Relaxed structures: C2/c SrAl4O7(001) on Cmce P(010)

1 cell of SrAl4O7(001) on 4 of P(010), with [110] along [20-1]; the film is strained by +1.1% and −0.5% in the plane and −0.2% along its normal. The learned potential PET-MAD placed the film on the substrate, for up to three pairs of terminations. DFT then relaxed up to 6 Å on each side of the interface, with the rest of the substrate held and the rest of the film rigid, and the same atoms of each slab alone.

The interface (28 Al, 49 O, 80 P and 7 Sr atoms), relaxed in r2SCAN+rVV10:
164
Lattice="6.5743 4.4837 0 -6.5743 4.4837 0 0 0 57.6" pbc="T T F"
P -0.008 0.436 7.297
P -1.651 1.893 7.303
P 1.636 1.893 7.303
P -3.295 4.92 7.297
P -0.008 4.92 7.297
P 3.279 4.92 7.297
P -1.651 6.376 7.303
P 1.636 6.376 7.303
P -1.651 2.674 9.393
P 1.636 2.674 9.393
P -3.296 4.137 9.389
P -0.009 4.137 9.389
P 3.278 4.137 9.389
P -1.651 7.158 9.393
P 1.636 7.158 9.393
P -0.009 8.621 9.389
P 0 1.855 12.609
P -4.931 4.871 12.609
P -1.644 4.871 12.609
P 1.644 4.871 12.609
P 4.931 4.871 12.609
P -3.287 6.339 12.609
P 0 6.339 12.609
P 3.287 6.339 12.609
P -3.287 2.629 14.72
P 0 2.629 14.72
P 3.287 2.629 14.72
P -4.931 4.097 14.72
P -1.644 4.097 14.72
P 1.644 4.097 14.72
P 4.931 4.097 14.72
P 0 7.112 14.72
P 0 0.387 17.938
P -1.644 1.855 17.938
P 1.644 1.855 17.938
P -3.287 4.871 17.938
P 0 4.871 17.938
P 3.287 4.871 17.938
P -1.644 6.339 17.938
P 1.644 6.339 17.938
P -1.644 2.629 20.049
P 1.644 2.629 20.049
P -3.287 4.097 20.049
P 0 4.097 20.049
P 3.287 4.097 20.049
P -1.644 7.112 20.049
P 1.644 7.112 20.049
P 0 8.58 20.049
P 0 1.855 23.268
P -4.931 4.871 23.268
P -1.644 4.871 23.268
P 1.644 4.871 23.268
P 4.931 4.871 23.268
P -3.287 6.339 23.268
P 0 6.339 23.268
P 3.287 6.339 23.268
P -3.287 2.629 25.379
P 0 2.629 25.379
P 3.287 2.629 25.379
P -4.931 4.097 25.379
P -1.644 4.097 25.379
P 1.644 4.097 25.379
P 4.931 4.097 25.379
P 0 7.112 25.379
P 1.647 6.405 28.335
P -1.688 1.983 28.59
P -3.312 5.024 28.61
P 0.014 5.013 28.592
P 3.234 4.967 28.563
P -0.008 0.505 28.704
P 1.619 1.991 28.666
P -1.634 6.45 28.855
P -1.697 2.782 30.692
P -0.02 4.248 30.713
P -3.255 4.363 30.743
P 1.661 2.818 30.848
P 3.151 4.432 30.831
P 0.023 0.031 30.915
P -1.671 7.574 30.925
P 1.614 7.485 31.163
O -1.681 7.022 32.423
O -2.538 3.709 33.326
O 4.65 5.196 33.334
Al 1.527 2.23 33.44
Al -4.244 3.621 33.459
O 0.017 3.002 33.595
Sr -0.066 5.46 33.691
Al -1.591 2.327 33.765
Al 4.432 3.615 33.861
O -5.005 5.09 33.943
O 2.773 3.142 34.348
O 1.883 6.911 34.689
O -1.127 7.495 35.14
O -1.908 2.189 35.569
O -0.919 4.884 35.886
Al 2.952 6.444 36.023
Al 2.369 3.235 36.145
Sr -5.838 4.421 36.246
O 0.809 2.487 36.269
Al -0.755 3.246 36.382
Al -1.373 6.421 36.52
O 2.54 4.874 36.638
O -3.05 6.708 37.081
O -3.915 3.071 37.367
O -0.329 6.877 37.838
O -1.174 3.231 38.116
O -0.213 0.568 38.497
Al -2.852 3.513 38.692
Al 3.129 2.2 38.858
O 1.559 2.953 38.931
Sr 1.57 5.525 38.933
Al -0.012 2.198 39.009
Al -0.596 7.988 39.171
O -3.237 5.056 39.373
O 4.299 3.233 39.744
O -3.118 2.382 40.012
O 0.445 7.561 40.507
O -0.396 2.225 40.776
O 0.568 4.887 41.147
Al -2.077 1.955 41.348
Al 3.915 3.261 41.51
O 2.343 2.507 41.585
Sr -4.243 4.417 41.585
Al 0.773 3.26 41.661
Al 0.18 6.429 41.827
O 4.116 4.892 42.023
O -1.498 6.711 42.403
O -2.346 3.087 42.666
O 1.225 6.857 43.16
O 0.375 3.231 43.425
O -5.238 5.051 43.805
Al -1.303 3.513 44
O 3.108 2.953 44.24
Sr 3.119 5.525 44.242
Al -1.896 6.684 44.167
Al 1.537 2.198 44.318
Al 0.954 7.988 44.479
O -1.688 5.056 44.681
O -0.726 7.717 45.052
O -1.569 2.382 45.321
O 1.987 7.575 45.822
O 1.183 2.191 46.07
O 2.075 4.93 46.423
Al -0.511 2.005 46.673
Sr -2.59 4.334 46.846
Al -1.097 7.811 46.839
Al 2.162 3.336 47.008
Al 1.683 6.449 47.154
O -2.731 7.095 47.176
O 5.612 4.959 47.338
O 0.027 6.787 47.729
O -0.622 3.299 47.819
O 2.804 6.935 48.44
O 1.941 3.194 48.771
Al -3.164 6.757 49.02
O -3.415 5.079 49.091
Al 0.206 3.51 49.428
Al -4.329 3.724 49.474
Al -0.202 6.729 49.622
Sr 4.723 5.403 49.662
O -1.817 7.391 49.823
O 0.264 5.146 49.926
O 0.79 8.017 50.243
O -0.377 2.308 50.458

The strained slab of C2/c SrAl4O7(001) alone (28 Al, 49 O and 7 Sr atoms), relaxed in r2SCAN+rVV10:
84
Lattice="6.5743 4.4837 0 -6.5743 4.4837 0 0 0 30.72" pbc="T T F"
O -2.857 6.597 6.53
O -2.295 3.347 6.806
O 4.896 4.882 6.854
O 0.341 2.656 6.994
Al 2.029 2.128 7.241
Sr -0.693 5.187 7.169
Al -1.264 1.976 7.318
Al -3.81 3.545 7.537
Al 4.282 3.458 7.554
O -4.675 4.964 7.834
O 2.658 3.425 8.332
O 2.038 6.755 8.413
O -1.151 7.322 8.778
O -1.821 1.99 9.162
O -1.096 4.723 9.528
Al 3.041 6.264 9.776
O 0.764 2.413 10.044
Al 2.307 3.217 10.031
Sr -5.884 4.293 9.951
Al -0.813 3.116 10.104
Al -1.416 6.307 10.197
O 2.615 4.812 10.612
O -3.072 6.611 10.824
O -3.845 3.009 11.019
O -0.361 6.774 11.528
O -1.196 3.124 11.845
O -0.236 0.46 12.225
Al -2.874 3.405 12.42
Al -3.468 6.576 12.587
Al -0.035 2.091 12.738
O 1.537 2.845 12.66
Sr 1.548 5.417 12.662
Al -0.618 7.88 12.899
O -3.259 4.948 13.101
O 4.277 3.125 13.473
O -3.141 2.275 13.741
O 0.423 7.454 14.236
O -0.418 2.117 14.504
O 0.545 4.779 14.875
Al -2.099 1.847 15.076
Al 3.893 3.153 15.239
O 2.321 2.399 15.314
Sr -4.266 4.309 15.314
Al 0.751 3.152 15.389
Al 0.157 6.321 15.556
O 4.094 4.784 15.752
O -1.52 6.604 16.132
O -2.369 2.979 16.395
O 1.202 6.749 16.889
O 0.353 3.124 17.153
O -5.261 4.944 17.534
Al -1.325 3.405 17.729
Al -1.919 6.576 17.896
Al 1.514 2.091 18.047
O 3.086 2.845 17.968
Sr 3.097 5.417 17.97
Al 0.931 7.88 18.208
O -1.71 4.948 18.41
O -0.748 7.609 18.781
O -1.592 2.275 19.049
O 1.965 7.467 19.551
O 1.161 2.083 19.799
O 2.053 4.822 20.151
Al -0.534 1.897 20.402
Sr -2.612 4.227 20.574
Al -1.12 7.703 20.567
Al 2.139 3.229 20.737
Al 1.661 6.341 20.882
O -2.753 6.987 20.905
O 5.589 4.851 21.066
O -0.644 3.192 21.547
O 0.004 6.68 21.457
O 2.781 6.827 22.169
O 1.919 3.087 22.499
Al -3.187 6.649 22.749
O -3.437 4.971 22.82
Al 0.184 3.402 23.156
Al -4.352 3.616 23.202
Sr 4.7 5.295 23.391
Al -0.224 6.621 23.351
O -1.839 7.283 23.552
O 0.242 5.038 23.655
O 0.767 7.909 23.971
O -0.399 2.2 24.186
